Relaxed crystal structures

Lu3AlN2 (P63/mmc), relaxed in r2SCAN:
{"group": "P6_3/mmc", "cell": {"a": 3.361, "c": 20.405}, "sites": [["Lu", "2a", 0, 0, 0], ["Lu", "4f", "1/3", "2/3", 0.1302], ["Al", "2b", 0, 0, 0.25], ["N", "4f", "1/3", "2/3", 0.5685]]}
